Relaxed crystal structures

La4AgTe12 (Cm), relaxed in r2SCAN+rVV10:
{"group": "Cm", "cell": {"a": 8.958, "b": 8.934, "c": 13.913, "beta": 99.28}, "sites": [["Ag", "2a", 0.3679, 0, 0.4696], ["La", "4b", 0.0383, 0.2502, 0.1532], ["La", "2a", 0.2066, 0, 0.8456], ["La", "2a", 0.7159, 0, 0.8452], ["Te", "2a", 0.2716, 0, 0.089], ["Te", "2a", 0.7729, 0, 0.0889], ["Te", "4b", 0.9776, 0.2525, 0.9107], ["Te", "2a", 0.0796, 0, 0.3421], ["Te", "2a", 0.5918, 0, 0.342], ["Te", "4b", 0.3356, 0.2563, 0.3419], ["Te", "2a", 0.9133, 0, 0.6536], ["Te", "2a", 0.4157, 0, 0.6638], ["Te", "4b", 0.1638, 0.25, 0.6559]]}

Ag10Te (P-3), relaxed in r2SCAN+rVV10:
{"group": "P-3", "cell": {"a": 4.979, "c": 19.623}, "sites": [["Ag", "6g", 0.3333, 0.0009, 0.0602], ["Ag", "2c", 0, 0, 0.1813], ["Ag", "2d", "1/3", "2/3", 0.1794], ["Ag", "2d", "1/3", "2/3", 0.8189], ["Ag", "6g", 0.6703, 0.0014, 0.3003], ["Ag", "2d", "1/3", "2/3", 0.5773], ["Te", "2d", "1/3", "2/3", 0.4239]]}

Ag19Te2 (P-4m2), relaxed in r2SCAN+rVV10:
{"group": "P-4m2", "cell": {"a": 4.137, "c": 23.537}, "sites": [["Ag", "1a", 0, 0, 0], ["Ag", "1b", 0.5, 0.5, 0], ["Ag", "2g", 0, 0.5, 0.0851], ["Ag", "2g", 0, 0.5, 0.9154], ["Ag", "2e", 0, 0, 0.1694], ["Ag", "2f", 0.5, 0.5, 0.1694], ["Ag", "2g", 0, 0.5, 0.2543], ["Ag", "2g", 0, 0.5, 0.7466], ["Ag", "2e", 0, 0, 0.3374], ["Ag", "2f", 0.5, 0.5, 0.3404], ["Te", "2g", 0, 0.5, 0.4224], ["Ag", "1d", 0, 0, 0.5]]}

Ag12Te (P4/nmm), relaxed in r2SCAN+rVV10:
{"group": "P4/nmm", "origin": 1, "cell": {"a": 4.13, "c": 28.155}, "sites": [["Ag", "2c", 0, 0.5, 0], ["Ag", "4f", 0, 0, 0.0708], ["Ag", "2c", 0, 0.5, 0.1417], ["Ag", "2c", 0, 0.5, 0.8583], ["Ag", "4f", 0, 0, 0.2125], ["Ag", "2c", 0, 0.5, 0.2836], ["Ag", "2c", 0, 0.5, 0.7164], ["Ag", "4f", 0, 0, 0.3545], ["Te", "2c", 0, 0.5, 0.4284], ["Ag", "2b", 0, 0, 0.5]]}

Ag8Te (P4/nmm), relaxed in r2SCAN+rVV10:
{"group": "P4/nmm", "origin": 1, "cell": {"a": 4.145, "c": 20.072}, "sites": [["Ag", "2c", 0, 0.5, 0], ["Ag", "4f", 0, 0, 0.0988], ["Ag", "2c", 0, 0.5, 0.1979], ["Ag", "2c", 0, 0.5, 0.802], ["Ag", "4f", 0, 0, 0.2972], ["Te", "2c", 0, 0.5, 0.3999], ["Ag", "2b", 0, 0, 0.5]]}

Ag14Te (P4/nmm), relaxed in r2SCAN+rVV10:
{"group": "P4/nmm", "origin": 1, "cell": {"a": 4.118, "c": 32.302}, "sites": [["Ag", "2a", 0, 0, 0], ["Ag", "2c", 0, 0.5, 0.0619], ["Ag", "2c", 0, 0.5, 0.938], ["Ag", "4f", 0, 0, 0.124], ["Ag", "2c", 0, 0.5, 0.1863], ["Ag", "2c", 0, 0.5, 0.8138], ["Ag", "4f", 0, 0, 0.2482], ["Ag", "2c", 0, 0.5, 0.3103], ["Ag", "2c", 0, 0.5, 0.6895], ["Ag", "4f", 0, 0, 0.3725], ["Te", "2c", 0, 0.5, 0.4374], ["Ag", "2b", 0, 0, 0.5]]}

Ag39Te4 (P-42m), relaxed in r2SCAN+rVV10:
{"group": "P-42m", "cell": {"a": 5.86, "c": 23.743}, "sites": [["Ag", "1a", 0, 0, 0], ["Ag", "1d", 0.5, 0.5, 0], ["Ag", "2e", 0.5, 0, 0], ["Ag", "4n", 0.2497, 0.2497, 0.0838], ["Ag", "4n", 0.2499, 0.2499, 0.9165], ["Ag", "2g", 0, 0, 0.1674], ["Ag", "2h", 0.5, 0.5, 0.1666], ["Ag", "4m", 0, 0.5, 0.167], ["Ag", "4n", 0.2525, 0.2525, 0.2509], ["Ag", "4n", 0.2517, 0.2517, 0.7494], ["Ag", "2g", 0, 0, 0.3325], ["Ag", "2h", 0.5, 0.5, 0.3387], ["Ag", "4m", 0, 0.5, 0.3341], ["Te", "4n", 0.2386, 0.2386, 0.4199], ["Ag", "1b", 0.5, 0.5, 0.5], ["Ag", "2f", 0.5, 0, 0.5]]}

Ag14Te (P4/nmm), relaxed in r2SCAN+rVV10:
{"group": "P4/nmm", "origin": 1, "cell": {"a": 4.135, "c": 31.261}, "sites": [["Ag", "2a", 0, 0, 0], ["Ag", "2c", 0, 0.5, 0.0637], ["Ag", "2c", 0, 0.5, 0.9362], ["Ag", "4f", 0, 0, 0.1275], ["Ag", "2c", 0, 0.5, 0.1913], ["Ag", "2c", 0, 0.5, 0.8086], ["Ag", "4f", 0, 0, 0.255], ["Ag", "2c", 0, 0.5, 0.3187], ["Ag", "2c", 0, 0.5, 0.681], ["Ag", "4f", 0, 0, 0.3828], ["Te", "2c", 0, 0.5, 0.4543], ["Ag", "2c", 0, 0.5, 0.5499]]}

Ag13Te (P3), relaxed in r2SCAN+rVV10:
{"group": "P3", "cell": {"a": 4.974, "c": 24.35}, "sites": [["Ag", "3d", 0.6654, -0.0007, 0.0484], ["Ag", "1a", 0, 0, 0.1449], ["Ag", "1b", "1/3", "2/3", 0.1464], ["Ag", "1c", "2/3", "1/3", 0.1455], ["Ag", "3d", 0.3324, 0.0013, 0.2426], ["Ag", "3d", 0.6701, 0.0011, 0.339], ["Te", "1b", "1/3", "2/3", 0.4409], ["Ag", "1c", "2/3", "1/3", 0.4373], ["Ag", "1b", "1/3", "2/3", 0.5611], ["Te", "1a", 0, 0, 0.5628], ["Ag", "3d", 0.3377, 0.0015, 0.6604], ["Ag", "3d", 0.6646, 0.0004, 0.7569], ["Ag", "1a", 0, 0, 0.853], ["Ag", "1b", "1/3", "2/3", 0.8545], ["Ag", "1c", "2/3", "1/3", 0.8547], ["Ag", "3d", 0.3319, 0, 0.9512]]}

Ag10Te (I4/mmm), relaxed in r2SCAN+rVV10:
{"group": "I4/mmm", "cell": {"a": 4.136, "c": 48.23}, "sites": [["Ag", "4c", 0, 0.5, 0], ["Ag", "4e", 0, 0, 0.0412], ["Ag", "4e", 0, 0, 0.4588], ["Ag", "8g", 0, 0.5, 0.0824], ["Ag", "4e", 0, 0, 0.1238], ["Ag", "4e", 0, 0, 0.3763], ["Ag", "8g", 0, 0.5, 0.1651], ["Te", "4e", 0, 0, 0.2084], ["Ag", "4d", 0, 0.5, 0.25]]}

Ag10Te (P4/nmm), relaxed in r2SCAN+rVV10:
{"group": "P4/nmm", "origin": 1, "cell": {"a": 4.135, "c": 23.333}, "sites": [["Ag", "2a", 0, 0, 0], ["Ag", "2c", 0, 0.5, 0.0857], ["Ag", "2c", 0, 0.5, 0.9142], ["Ag", "4f", 0, 0, 0.1711], ["Ag", "2c", 0, 0.5, 0.2566], ["Ag", "2c", 0, 0.5, 0.7429], ["Ag", "4f", 0, 0, 0.3424], ["Te", "2c", 0, 0.5, 0.4388], ["Ag", "2c", 0, 0.5, 0.5674]]}

Ag10Te (Cmcm), relaxed in r2SCAN+rVV10:
{"group": "Cmcm", "cell": {"a": 4.118, "b": 94.91, "c": 4.107}, "sites": [["Ag", "4c", 0, 0.9894, 0.25], ["Ag", "4c", 0, 0.5106, 0.25], ["Ag", "4c", 0, 0.0317, 0.25], ["Ag", "4c", 0, 0.4683, 0.25], ["Ag", "4c", 0, 0.9471, 0.25], ["Ag", "4c", 0, 0.5529, 0.25], ["Ag", "4c", 0, 0.0741, 0.25], ["Ag", "4c", 0, 0.4259, 0.25], ["Ag", "4c", 0, 0.9047, 0.25], ["Ag", "4c", 0, 0.5952, 0.25], ["Ag", "4c", 0, 0.1165, 0.25], ["Ag", "4c", 0, 0.3836, 0.25], ["Ag", "4c", 0, 0.8624, 0.25], ["Ag", "4c", 0, 0.6376, 0.25], ["Ag", "4c", 0, 0.1588, 0.25], ["Ag", "4c", 0, 0.3413, 0.25], ["Ag", "4c", 0, 0.82, 0.25], ["Ag", "4c", 0, 0.68, 0.25], ["Te", "4c", 0, 0.2028, 0.25], ["Ag", "4c", 0, 0.2969, 0.25], ["Ag", "4c", 0, 0.2352, 0.25], ["Te", "4c", 0, 0.2667, 0.25]]}

Ag13Te (Cmcm), relaxed in r2SCAN+rVV10:
{"group": "Cmcm", "cell": {"a": 4.134, "b": 58.595, "c": 4.134}, "sites": [["Ag", "4c", 0, 0.017, 0.25], ["Ag", "4c", 0, 0.483, 0.25], ["Ag", "4c", 0, 0.9489, 0.25], ["Ag", "4c", 0, 0.5511, 0.25], ["Ag", "4c", 0, 0.0851, 0.25], ["Ag", "4c", 0, 0.4149, 0.25], ["Ag", "4c", 0, 0.8809, 0.25], ["Ag", "4c", 0, 0.6191, 0.25], ["Ag", "4c", 0, 0.1531, 0.25], ["Ag", "4c", 0, 0.3467, 0.25], ["Ag", "4c", 0, 0.8127, 0.25], ["Ag", "4c", 0, 0.6873, 0.25], ["Te", "4c", 0, 0.2255, 0.25], ["Ag", "4c", 0, 0.2769, 0.25]]}

Ag13Te (P-1), relaxed in r2SCAN+rVV10:
{"group": "P-1", "cell": {"a": 4.969, "b": 4.968, "c": 24.139, "alpha": 88.92, "beta": 91.06, "gamma": 60.46}, "sites": [["Ag", "2i", 0.425, 0.9073, 0.0549], ["Te", "2i", 0.7577, 0.239, 0.0594], ["Ag", "2i", 0.1047, 0.8918, 0.158], ["Ag", "2i", 0.7666, 0.5668, 0.1587], ["Ag", "2i", 0.431, 0.2306, 0.1579], ["Ag", "2i", 0.1204, 0.5444, 0.2548], ["Ag", "2i", 0.4522, 0.8788, 0.2553], ["Ag", "2i", 0.7869, 0.2109, 0.2564], ["Ag", "2i", 0.1393, 0.1936, 0.3534], ["Ag", "2i", 0.4712, 0.5275, 0.3533], ["Ag", "2i", 0.8057, 0.859, 0.3532], ["Ag", "2i", 0.1572, 0.8427, 0.4511], ["Ag", "2i", 0.4915, 0.1753, 0.4511], ["Ag", "2i", 0.824, 0.5087, 0.4511]]}
